Relaxed structures: amorphous SiO2/HfO2 with an oxide layer of 75% Ti and 25% Zr

Each slab has the added oxide between SiO2 below and HfO2 above. Learned potentials melted, quenched and relaxed it. DFT then relaxed only its middle, for up to 12 steps.

A slab (Hf24O112Si24Ti6Zr2), relaxed in r2SCAN:
168
Lattice="10.5 0 0 0 10.5 0 0 0 29" pbc="T T F"
O 9.397 2.346 5.22
O 8.346 4.826 5.227
O 0.727 4.237 5.254
Si 9.644 3.925 5.622
O 1.41 1.772 5.69
O 10.32 10.194 5.711
O 6.551 6.678 5.834
O 3.377 3.662 5.898
Si 10.37 1.303 6.006
Si 1.814 3.294 6.101
O 2.364 9.515 6.215
Si 7.235 5.285 6.344
O 4.699 8.564 6.439
O 6.019 4.172 6.489
Si 0.819 9.331 6.666
O 4.219 6.012 6.759
Si 5.361 7.169 6.826
Si 4.443 4.417 6.882
O 0.429 7.787 6.994
O 9.6 4.135 7.209
Si 3.451 9.07 7.343
O 9.992 1.498 7.588
O 1.483 3.366 7.698
O 7.773 5.666 7.853
O 2.749 7.837 8.181
O 0.869 9.965 8.166
Si 0.24 4.218 8.328
Si 1.226 7.245 8.343
O 4.053 10.207 8.346
O 4.112 3.984 8.406
O 0.948 5.666 8.439
O 5.928 7.349 8.354
Si 10.428 0.563 8.841
Si 7.099 6.453 9.144
O 6.503 10.153 9.543
O 9.146 10.333 9.479
O 10.145 3.717 9.712
O 0.561 7.859 9.665
Si 4.903 9.895 9.739
O 0.837 1.422 9.845
Si 3.598 4.176 9.932
O 8.01 7.426 10.081
O 6.587 5.326 10.264
O 4.465 8.42 10.276
Si 7.834 0.033 10.403
O 2.065 3.79 10.412
O 3.874 5.716 10.37
Si 0.746 2.857 10.567
O 4.403 3.025 10.728
O 4.557 0.418 10.936
O 7.962 1.586 10.904
Si 3.852 7.164 11.106
Si 0.906 8.128 11.199
O 2.291 7.364 11.527
O 1.137 9.702 11.492
Si 4.042 1.747 11.646
Si 6.932 5.024 11.85
O 7.906 9.65 11.757
O 10.396 2.633 11.934
Ti 8.365 7.826 11.905
O 2.462 1.47 11.966
Si 8.744 2.444 12.031
O 8.071 3.889 12.006
O 10.162 7.574 12.062
O 7.504 6.37 12.516
O 4.617 7.22 12.539
Si 1.869 0.086 12.638
O 5.703 4.541 12.79
O 4.708 2.128 13.068
O 3.076 9.732 13.296
O 8.763 1.69 13.471
O 3.223 4.369 13.62
O 0.78 0.525 13.733
Si 4.684 3.655 13.656
Ti 3.747 8.128 13.878
O 8.166 8.466 13.979
O 0.341 4.123 14.164
Ti 1.767 5.161 14.403
O 2.287 7.1 14.381
Ti 8.296 10.431 14.482
Hf 0.108 2.126 14.618
O 6.77 0.592 14.783
O 10.346 7.964 15.13
O 5.025 3.417 15.237
O 4.775 8.394 15.293
Si 8.749 7.869 15.422
O 1.971 2.358 15.502
O 9.345 0.991 15.768
Hf 6.588 2.218 16.116
O 1.722 5.452 16.148
O 8.011 3.692 16.161
O 8.489 6.478 16.194
O 8.317 9.26 16.215
O 4.777 1.029 16.26
Zr 1.357 7.712 16.275
Ti 3.481 2.425 16.419
O 2.532 9.307 16.594
Zr 4.677 9.572 16.942
Ti 8.46 4.897 17.369
O 7.202 1.103 17.695
O 5.817 3.218 17.721
O 3.308 3.878 17.722
O 0.133 9.245 17.693
O 10.231 4.245 17.826
O 0.398 6.786 17.835
Hf 8.927 10.479 17.825
O 2.946 1.411 17.853
O 3.339 6.442 18.015
O 6.073 8.634 17.99
O 6.838 5.82 18.126
O 10.497 1.273 18.161
Hf 1.561 5.108 18.237
Hf 4.975 5.069 18.396
Hf 1.714 10.355 18.415
O 3.677 9.444 18.762
O 8.237 3.69 19.065
O 8.54 8.954 19.173
Hf 6.725 2.305 19.421
Hf 10.071 2.755 19.427
Hf 6.984 7.508 19.359
Hf 10.272 7.832 19.448
Hf 3.317 2.498 19.565
O 1.493 3.608 19.601
Hf 3.213 7.713 19.593
O 1.487 8.883 19.817
O 5.027 1.281 19.932
O 8.547 1.255 19.911
O 4.9 3.917 19.936
O 8.722 6.511 19.923
O 5.09 6.678 19.92
O 1.799 1.087 20.045
O 1.592 6.34 19.974
O 3.332 2.375 21.603
O 6.832 2.377 21.604
O 10.326 2.379 21.605
O 3.331 7.627 21.615
O 6.833 7.629 21.616
O 10.324 7.63 21.617
O 3.334 5.102 21.807
O 6.835 5.102 21.808
O 10.334 5.104 21.811
O 3.333 10.348 21.8
O 6.834 10.349 21.804
O 10.333 10.351 21.804
Hf 1.583 0.964 22.086
Hf 5.085 0.963 22.086
Hf 8.583 0.967 22.089
Hf 1.584 6.216 22.1
Hf 5.086 6.215 22.1
Hf 8.583 6.22 22.104
Hf 3.334 3.626 23.189
Hf 6.835 3.626 23.192
Hf 10.334 3.628 23.192
Hf 3.333 8.882 23.195
Hf 6.834 8.881 23.198
Hf 10.332 8.883 23.199
O 1.583 2.334 23.557
O 5.083 2.333 23.558
O 8.582 2.334 23.564
O 1.587 4.774 23.623
O 5.084 4.773 23.622
O 8.585 4.775 23.624
O 1.581 7.587 23.57
O 5.082 7.586 23.572
O 8.581 7.587 23.578
O 1.585 10.029 23.617
O 5.082 10.029 23.618
O 8.584 10.031 23.62

A slab (Hf24O112Si24Ti6Zr2), relaxed in r2SCAN:
168
Lattice="10.5 0 0 0 10.5 0 0 0 29" pbc="T T F"
O 9.19 0.723 5.177
O 6.332 1.3 5.157
O 3.861 0.31 5.32
O 1.359 10.039 5.403
O 3.289 8.157 5.584
O 3.444 5.372 5.736
Si 7.74 1.018 5.931
Si 10.483 0.13 6.048
Si 4.929 1.329 6.01
Si 2.856 9.693 5.966
O 4.402 2.863 6.09
Si 3.821 6.833 6.363
O 5.456 6.79 6.38
O 7.414 4.981 6.65
O 1.947 3.514 6.736
Si 3.469 4.04 6.686
O 8.003 7.577 6.746
O 7.447 10.14 6.713
O 0.426 1.409 6.919
O 7.867 2.301 6.918
O 9.841 3.925 6.884
O 9.927 9.384 6.922
Si 6.879 6.454 7.074
Si 0.567 2.962 7.31
Si 8.284 3.799 7.345
Si 8.409 9.022 7.351
O 5.157 0.792 7.544
O 3.045 9.826 7.596
O 3.082 6.84 7.841
O 3.98 4.497 8.191
O 5.314 8.679 8.364
Si 4.472 10.071 8.37
O 6.716 6.516 8.694
O 0.556 2.949 8.928
O 8.104 3.951 8.937
O 8.279 9.181 8.943
Si 3.444 5.77 9.042
Si 5.73 7.533 9.442
O 9.998 0.658 9.637
O 2.163 1.2 9.827
Si 0.648 1.753 9.969
O 4.455 6.646 9.976
Si 9.325 9.752 10.028
O 4.258 10.299 9.961
O 2.368 5.21 10.132
O 0.047 8.668 10.22
Si 7.5 3.843 10.5
O 6.259 2.946 10.656
O 6.478 7.99 10.785
Si 3.079 0.401 10.859
O 7.292 5.423 11.044
O 0.573 2.228 11.502
O 8.796 3.458 11.51
Si 0.97 8.578 11.538
O 8.596 9.855 11.471
Si 1.855 5.573 11.627
O 1.764 7.195 11.594
O 2.054 9.787 11.566
Si 7 6.782 11.764
O 0.507 4.824 12.004
Si 10.208 3.4 12.214
O 3.601 1.016 12.266
O 8.337 7.352 12.493
Si 8.894 8.863 12.707
O 2.921 5.421 12.903
O 5.781 6.719 12.861
O 0.027 8.726 12.858
Ti 4.051 6.995 13.18
O 3.465 8.636 13.339
Ti 2.944 10.467 13.607
O 10.321 3.073 13.82
O 8.231 9.385 14.065
O 1.444 0.758 14.224
O 7.184 3.825 14.445
O 4.36 3.738 14.616
O 4.169 0.069 14.989
O 4.106 6.549 14.971
Si 5.809 3.312 15.13
Ti 2.85 4.924 15.05
O 1.5 6.168 15.324
Zr 0.592 2.184 15.421
O 9.35 6.612 15.529
O 6.823 6.616 15.72
Zr 8.03 8.287 15.669
O 5.96 1.788 15.766
Hf 8.206 4.93 15.784
O 1.914 3.544 15.909
Si 5.314 0.322 16.055
Ti 0.627 7.522 16.188
O 2.006 8.73 16.301
O 6.382 9.572 16.259
O 9.492 3.474 16.387
O 9.731 9.001 16.432
O 6.029 4.293 16.513
Hf 5.099 6.281 16.625
O 2.199 1.084 16.66
O 3.5 5.099 16.924
Ti 2.508 10.119 17.434
O 4.658 0.132 17.608
O 8.019 5.042 17.936
O 4.661 7.757 17.939
O 0.404 7.395 18.036
O 7.766 7.847 18.049
O 0.7 2.381 18.125
Hf 2.452 3.711 18.1
O 4.391 2.819 18.206
O 0.794 4.867 18.236
O 0.777 10.132 18.294
O 7.924 10.337 18.329
O 7.832 2.433 18.434
Hf 6.234 3.672 18.474
Hf 9.615 3.728 18.488
Hf 9.592 9.12 18.524
Hf 6.179 9.261 18.471
O 5.83 5.538 19.115
O 2.803 0.143 19.425
O 2.834 5.308 19.498
Hf 7.87 6.489 19.581
Hf 0.902 1.127 19.694
Hf 4.347 1.373 19.662
Hf 0.885 6.324 19.66
Hf 4.17 6.774 19.732
Ti 7.998 1.111 19.778
O 6.063 0.218 19.869
O 9.512 5.307 19.93
O 9.572 0.087 20.059
O 2.512 2.606 20.062
O 2.471 7.768 20.138
O 9.474 7.826 20.125
O 6.082 7.912 20.129
O 9.591 2.526 20.174
O 5.972 2.76 20.229
O 0.795 1.436 21.787
O 4.291 1.437 21.789
O 7.794 1.436 21.788
O 0.795 6.687 21.791
O 4.292 6.686 21.792
O 7.791 6.688 21.792
O 0.792 3.958 21.98
O 4.293 3.958 21.984
O 7.793 3.958 21.983
O 0.792 9.207 21.982
O 4.296 9.21 21.981
O 7.792 9.208 21.985
Hf 2.542 2.84 22.273
Hf 6.042 2.841 22.273
Hf 9.543 2.84 22.272
Hf 2.544 8.091 22.275
Hf 6.041 8.089 22.278
Hf 9.543 8.09 22.276
Hf 0.793 0.175 23.368
Hf 4.294 0.175 23.37
Hf 7.793 0.173 23.371
Hf 0.793 5.423 23.37
Hf 4.292 5.424 23.373
Hf 7.793 5.424 23.371
O 2.542 1.464 23.745
O 6.044 1.458 23.74
O 9.543 1.46 23.741
O 2.543 6.714 23.748
O 6.04 6.709 23.747
O 9.543 6.711 23.745
O 2.54 4.273 23.799
O 6.044 4.269 23.802
O 9.543 4.271 23.8
O 2.544 9.524 23.798
O 6.042 9.518 23.807
O 9.544 9.52 23.803

A slab (Hf24O112Si24Ti6Zr2), relaxed in r2SCAN:
168
Lattice="10.5 0 0 0 10.5 0 0 0 29" pbc="T T F"
O 3.067 4.83 5.259
O 4.667 7.1 5.327
O 5.625 4.54 5.379
O 2.52 8.545 5.454
O 5.421 1.825 5.64
O 1.335 2.779 5.669
O 0.708 10.421 5.712
Si 4.436 5.567 5.773
O 0.04 7.7 5.789
O 4.965 9.688 5.772
O 9.241 5.176 5.9
O 7.597 3.036 6.138
Si 4.02 8.399 6.064
O 3.071 0.876 6.16
Si 5.995 3.208 6.244
Si 1.106 8.886 6.172
Si 1.522 1.25 6.274
Si 2.011 4.146 6.301
Si 4.64 0.647 6.406
Si 10.241 6.297 6.567
O 1.077 5.396 6.755
Si 8.636 4.002 6.869
O 4.352 5.691 7.394
O 9.753 3.099 7.61
O 2.792 3.655 7.654
O 3.855 8.33 7.693
O 1.115 1.322 7.819
O 5.402 3.393 7.768
O 1.316 8.785 7.798
O 5.012 0.699 7.99
O 7.817 4.798 8.025
O 9.558 6.74 7.986
Si 4.153 4.334 8.253
Si 10.461 2.067 8.628
Si 2.661 8.774 8.716
O 9.213 1.068 8.938
Si 8.626 5.834 8.955
O 2.591 10.141 9.489
Si 4.952 1.2 9.611
O 3.785 4.895 9.702
O 2.51 7.44 9.671
O 7.723 6.811 9.836
O 3.487 1.81 10.043
O 0.854 2.053 10.034
O 9.603 5.076 10.017
O 7.711 9.714 10.091
Si 9.056 0.098 10.215
O 5.905 2.428 10.233
Si 2.103 0.984 10.314
Si 2.88 6.039 10.419
O 10.341 9.607 10.383
O 5.252 10.375 10.516
O 6.096 5.121 10.78
O 1.55 5.235 10.886
Si 6.83 6.525 11.157
Si 6.494 9.536 11.161
Si 0.018 5.55 11.282
O 6.085 7.96 11.32
Si 5.904 3.61 11.39
O 8.957 1.03 11.55
O 3.695 6.538 11.705
O 10.477 7.137 11.66
O 1.826 0.28 11.769
Ti 0.507 8.864 11.909
O 4.529 3.618 12.25
O 7.191 3.443 12.413
O 9.948 4.688 12.548
O 7.624 6.16 12.562
O 6.973 10.119 12.598
O 2.24 8.454 12.954
Si 3.244 7.143 13.125
O 9.901 9.565 13.12
Ti 8.575 0.402 13.188
Ti 8.294 4.611 13.273
Zr 2.596 0.131 13.69
O 2.471 2.17 13.662
Ti 3.605 3.466 13.821
O 4.628 7.62 13.834
O 2.658 5.858 13.949
O 9.082 1.895 14.167
O 4.386 10.342 14.354
O 4.989 2.503 14.638
O 5.994 5.093 14.862
Ti 5.642 6.895 15.13
O 7.51 0.196 15.228
O 8.558 4.498 15.168
O 1.463 10.35 15.247
O 7.114 7.756 15.623
Hf 5.481 0.663 15.749
O 3.514 4.16 15.677
Hf 8.475 2.035 16.027
Ti 5.333 3.849 15.994
O 0.433 5.223 16.034
Hf 2.269 5.888 15.99
O 1.885 7.81 16.052
O 9.997 8.9 16.196
Si 1.079 9.18 16.29
O 6.593 2.42 16.433
Si 9.438 4.922 16.484
O 4.422 6.718 16.475
Hf 8.083 9.207 16.581
O 3.996 1.19 16.949
O 9.294 3.495 17.319
O 8.856 0.615 17.398
O 6.024 9.842 17.368
O 8.873 6.002 17.568
O 5.435 4.461 17.821
O 1.641 9.748 17.774
O 2.553 5.5 17.983
O 1.587 2.611 18.148
Hf 2.779 1.063 18.381
Hf 4.531 6.325 18.476
O 8.524 8.737 18.531
O 6.183 7.402 19.005
O 3.58 7.924 19.161
Zr 2.07 4.059 19.327
Hf 8.749 6.932 19.302
Hf 5.501 9.263 19.28
Hf 8.997 0.262 19.355
O 7.237 2.492 19.38
Hf 8.961 3.588 19.428
O 3.783 2.506 19.466
O 0.198 7.353 19.5
Hf 1.662 8.603 19.541
O 9.921 1.965 19.6
Hf 5.528 3.408 19.551
O 3.715 10.334 19.814
O 0.187 4.738 19.896
O 3.993 5.03 19.998
O 7.544 5.185 19.953
O 0.327 10.101 19.995
O 7.09 10.317 20.002
O 2.005 3.737 21.59
O 5.502 3.735 21.591
O 9.002 3.736 21.59
O 2.003 8.987 21.588
O 5.502 8.985 21.589
O 9.004 8.986 21.587
O 2.005 1.014 21.783
O 5.504 1.013 21.784
O 9.003 1.013 21.782
O 2.004 6.263 21.784
O 5.504 6.262 21.786
O 9.005 6.262 21.782
Hf 0.254 5.15 22.074
Hf 3.753 5.149 22.075
Hf 7.253 5.149 22.075
Hf 0.254 10.401 22.071
Hf 3.753 10.4 22.073
Hf 7.253 10.4 22.072
Hf 2.005 2.485 23.172
Hf 5.504 2.485 23.174
Hf 9.004 2.485 23.173
Hf 2.004 7.737 23.173
Hf 5.505 7.735 23.174
Hf 9.004 7.735 23.17
O 0.253 3.779 23.546
O 3.751 3.78 23.55
O 7.253 3.781 23.549
O 0.252 9.029 23.544
O 3.751 9.03 23.547
O 7.254 9.031 23.546
O 0.253 1.338 23.596
O 3.755 1.338 23.597
O 7.254 1.339 23.597
O 0.254 6.588 23.598
O 3.754 6.589 23.599
O 7.255 6.59 23.596

A slab (Hf24O112Si24Ti6Zr2), relaxed in r2SCAN:
168
Lattice="10.5 0 0 0 10.5 0 0 0 29" pbc="T T F"
O 4.816 9.271 5.217
O 5.303 1.534 5.343
O 2.946 6.941 5.44
O 7.318 10.379 5.428
O 1.127 8.597 5.531
O 5.71 4.229 5.644
Si 5.718 0.02 5.79
O 1.994 0.681 5.86
O 5.503 6.865 5.925
Si 4.252 7.87 5.933
O 0.053 6.23 6.007
O 7.854 5.862 6.143
Si 1.434 7.113 6.126
O 9.991 10.393 6.134
Si 5.011 2.874 6.225
O 3.381 3.003 6.191
O 0.699 2.908 6.3
Si 8.499 0.38 6.44
O 8.59 2.023 6.418
Si 6.28 5.552 6.431
Si 1.025 9.971 6.359
Si 2.096 2.129 6.616
Si 9.253 5.872 6.975
Si 9.8 2.844 7.147
O 5.594 0.103 7.414
O 3.852 8.416 7.399
O 9.397 4.352 7.514
O 1.685 7.072 7.745
O 5.571 2.79 7.77
O 1.512 9.627 7.889
O 8.112 10.235 7.883
O 6.005 5.307 8.032
O 2.183 1.842 8.221
O 9.069 6.907 8.238
Si 2.499 8.381 8.281
O 10.091 1.973 8.484
Si 6.66 10.375 8.595
Si 5.738 3.947 8.908
O 6.854 8.762 9.127
Si 0.961 1.771 9.335
Si 8.239 7.849 9.405
O 4.274 4.011 9.578
O 2.903 8.234 9.818
O 6.808 0.879 9.889
O 9.466 8.794 9.946
O 6.901 3.797 9.955
O 0.734 0.385 10.156
O 1.312 3.073 10.236
Ti 3.093 3.201 10.696
O 7.697 6.94 10.675
Si 10.215 9.864 10.9
O 5.025 7.001 11.017
Si 3.964 8.254 11.061
O 4.767 9.65 11.061
O 3.186 1.493 11.18
Si 7.644 1.078 11.291
O 9.045 0.339 11.524
Si 6.644 3.61 11.551
Si 6.459 6.66 11.71
O 7.924 2.608 11.807
O 5.338 2.742 11.923
O 3.073 4.436 12.046
Hf 4.694 0.749 12.201
O 6.612 5.09 12.188
O 0.398 9.138 12.167
O 3.061 8.208 12.399
O 6.749 0.501 12.528
O 6.45 7.464 13.126
O 0.725 3.433 13.482
Ti 2.126 4.521 13.491
Zr 1.513 8.339 13.603
O 1.903 6.264 13.933
O 4.017 0.296 13.975
O 7.984 9.218 14.179
Zr 8.092 0.708 14.26
O 9.109 2.399 14.529
Si 6.992 8.04 14.538
Si 10.241 3.493 14.799
O 9.698 5.038 14.871
O 10.406 7.899 14.958
O 3.061 4.123 15.089
O 1.29 10.025 15.076
O 3.039 8.206 15.239
O 6.553 1.35 15.302
O 7.835 6.795 15.306
O 5.138 5.734 15.389
Hf 3.198 10.254 15.626
Hf 3.15 6.325 15.749
O 5.863 8.427 15.677
O 9.084 0.134 15.961
Ti 9.934 6.474 16.001
O 0.622 3.309 16.146
Ti 6.7 5.564 16.104
O 2.82 1.585 16.312
Si 3.371 3.063 16.303
Ti 10.344 9.524 16.287
O 4.969 3.048 16.428
Si 6.415 2.407 16.478
O 7.361 3.78 16.506
O 1.254 6.014 16.563
O 9.884 7.954 17.371
O 9.472 5.161 17.599
O 3.745 6.804 17.593
Hf 5.343 8.335 17.641
O 3.842 9.794 17.617
O 2.92 3.877 17.658
O 6.565 6.398 17.7
Hf 0.841 4.428 17.821
O 6.917 1.84 17.913
O 0.207 10.253 18.014
O 6.877 9.364 18.242
Hf 8.403 3.443 18.432
O 10.316 2.878 18.576
O 4.442 1.974 19.092
Hf 10.378 8.429 19.283
Hf 3.328 0.326 19.42
O 1.585 7.389 19.44
Hf 7.042 0.402 19.453
Ti 3.368 3.335 19.527
Hf 10.474 1.097 19.573
O 1.968 1.928 19.631
Hf 3.311 6.447 19.569
O 5.157 7.429 19.64
Hf 7.093 6.527 19.681
O 8.509 1.895 19.767
O 1.906 4.713 19.769
O 8.744 7.41 19.828
O 4.649 4.65 19.942
O 7.974 4.68 19.858
O 8.886 9.988 19.991
O 1.466 9.954 20.065
O 5.121 10.153 20.062
O 3.334 0.713 21.637
O 6.83 0.709 21.638
O 10.334 0.708 21.643
O 3.336 5.963 21.644
O 6.832 5.959 21.647
O 10.331 5.959 21.647
O 3.329 3.436 21.839
O 6.83 3.435 21.838
O 10.335 3.432 21.838
O 3.33 8.687 21.842
O 6.833 8.682 21.837
O 10.331 8.683 21.834
Hf 1.581 4.547 22.131
Hf 5.08 4.549 22.132
Hf 8.584 4.549 22.129
Hf 1.58 9.799 22.123
Hf 5.083 9.797 22.125
Hf 8.581 9.798 22.124
Hf 3.331 1.96 23.224
Hf 6.83 1.962 23.222
Hf 10.332 1.962 23.225
Hf 3.331 7.213 23.229
Hf 6.832 7.211 23.229
Hf 10.332 7.215 23.226
O 1.589 0.667 23.597
O 5.083 0.667 23.596
O 8.575 0.67 23.594
O 8.583 3.109 23.649
O 1.588 5.919 23.601
O 5.082 5.916 23.606
O 8.583 5.919 23.602
O 1.58 3.107 23.657
O 5.077 3.107 23.652
O 1.577 8.36 23.651
O 5.083 8.356 23.65
O 8.582 8.36 23.65

A slab (Hf24O112Si24Ti6Zr2), relaxed in r2SCAN:
168
Lattice="10.5 0 0 0 10.5 0 0 0 29" pbc="T T F"
O 3.835 1.949 5.253
O 5.42 7.312 5.251
O 4.566 9.791 5.335
O 7.179 9.641 5.413
O 4.214 4.76 5.499
O 2.009 0.063 5.686
O 0.617 8.298 5.743
O 9.753 10.49 5.744
O 2.869 7.014 5.79
Si 5.799 8.831 5.817
Si 3.579 0.453 5.896
O 0.619 5.64 5.878
Si 4.319 6.324 5.995
O 7.817 1.751 6.102
Si 3.627 3.347 6.098
Si 8.202 0.136 6.225
Si 0.658 9.84 6.24
O 2.006 3.444 6.276
Si 1.352 7.005 6.339
O 9.778 3.491 6.386
Si 0.667 4.243 6.709
Si 8.435 2.931 7.086
O 5.976 8.555 7.41
O 3.978 0.544 7.473
O 4.425 3.103 7.494
O 7.401 4.099 7.609
O 4.625 6.351 7.597
O 0.725 9.852 7.849
O 8.092 10.269 7.819
O 1.272 7.04 7.972
Si 4.677 1.736 8.332
O 0.771 4.534 8.307
Si 5.634 7.336 8.423
O 8.822 2.155 8.453
O 6.238 1.427 8.656
Si 7.788 0.97 8.867
Si 7.838 5.098 8.865
O 9.284 5.862 8.869
O 6.863 6.361 8.873
Si 0.426 5.959 8.951
Si 0.839 9.53 9.461
O 3.829 2 9.683
O 4.952 8.052 9.711
O 10.219 8.378 9.923
O 2.396 9.164 9.966
O 7.597 4.166 10.158
O 0.333 0.353 10.29
O 8.165 0.623 10.393
O 1.007 5.875 10.448
Si 3.902 9.016 10.627
O 4.637 10.453 10.898
Si 4.451 1.581 11.109
O 7.719 7.715 11.222
Si 9.532 0.461 11.278
O 5.788 2.498 11.29
O 5.539 5.268 11.318
Si 9.281 8.147 11.315
Si 6.519 3.954 11.357
Zr 5.884 7.119 11.899
Si 0.701 5.939 12.036
O 4.145 8.146 11.97
O 9.358 9.57 12.082
O 10.082 7.084 12.207
O 9.707 1.574 12.435
O 3.499 1.855 12.385
O 7.346 4.034 12.727
O 0.039 4.637 12.752
O 2.088 6.155 12.841
O 6.222 6.715 13.832
O 2.816 9.959 13.863
Ti 3.659 1.062 14.02
O 5.362 0.517 14.132
Si 9.622 1.521 14.058
O 4.164 4.633 14.282
Si 10.283 4.505 14.356
Hf 7.096 4.973 14.411
Ti 2.746 5.671 14.487
O 0.776 8.31 14.521
O 8.16 1.058 14.58
O 9.98 2.956 14.665
Si 2.334 8.705 14.731
O 0.165 0.508 14.765
O 3.441 7.507 14.806
O 8.96 5.3 14.855
O 6.294 3.119 15.141
O 1.134 4.953 15.16
Ti 6.529 1.305 15.267
O 3.545 2.131 15.489
Ti 0.15 9.549 15.827
Zr 5.164 7.265 16.133
Hf 4.536 3.773 16.165
O 6.189 5.448 16.213
O 6.293 8.803 16.292
O 2.084 9.243 16.265
O 3.362 5.47 16.481
O 9.144 8.984 16.483
O 6.271 1.176 17.077
O 3.839 7.736 17.691
O 0.667 0.067 17.849
Hf 7.666 8.631 17.844
O 3.242 3.372 17.863
O 8.396 3.426 17.936
O 5.813 3.657 17.939
O 8.665 6.773 17.878
O 1.105 7.029 17.993
O 3.332 0.142 18.057
O 0.708 3.494 18.085
Hf 1.992 5.165 18.064
O 6.21 7.001 18.084
O 8.198 0.178 18.28
Hf 7.345 5.214 18.264
Hf 2.215 8.877 18.293
Hf 2.074 1.739 18.366
Ti 7.421 1.88 18.42
O 3.575 5.452 19.359
Hf 10.066 6.965 19.408
Hf 9.884 0.029 19.484
Hf 4.713 0.077 19.527
Ti 9.888 3.547 19.482
Hf 4.608 3.635 19.516
Hf 4.775 7.217 19.466
O 8.925 8.679 19.554
O 8.899 5.134 19.704
O 6.114 9.006 19.668
O 6.154 1.761 19.841
O 3.573 1.865 19.825
O 8.934 1.941 19.788
O 0.904 1.674 19.944
O 0.898 5.274 19.9
O 6.122 5.266 19.938
O 0.878 8.845 19.894
O 3.565 8.865 19.899
O 4.987 0.06 21.563
O 10.237 0.065 21.566
O 4.985 3.572 21.57
O 10.24 3.556 21.572
O 4.989 7.062 21.571
O 10.243 7.059 21.573
O 2.264 0.065 21.759
O 7.511 0.061 21.77
O 2.264 3.566 21.77
O 7.513 3.566 21.765
O 2.267 7.063 21.766
O 7.519 7.06 21.76
Hf 1.149 1.814 22.052
Hf 6.401 1.814 22.052
Hf 1.151 5.314 22.058
Hf 6.398 5.314 22.055
Hf 1.151 8.814 22.05
Hf 6.4 8.809 22.052
Hf 3.735 0.063 23.147
Hf 8.987 0.061 23.151
Hf 3.735 3.565 23.156
Hf 8.985 3.561 23.154
Hf 3.736 7.064 23.156
Hf 8.984 7.06 23.153
O 5.027 1.815 23.519
O 10.278 1.809 23.526
O 5.029 5.317 23.53
O 10.278 5.309 23.528
O 5.029 8.814 23.523
O 10.278 8.816 23.52
O 2.588 1.812 23.578
O 7.838 1.815 23.579
O 2.587 5.317 23.587
O 7.837 5.314 23.582
O 2.588 8.818 23.577
O 7.838 8.807 23.579
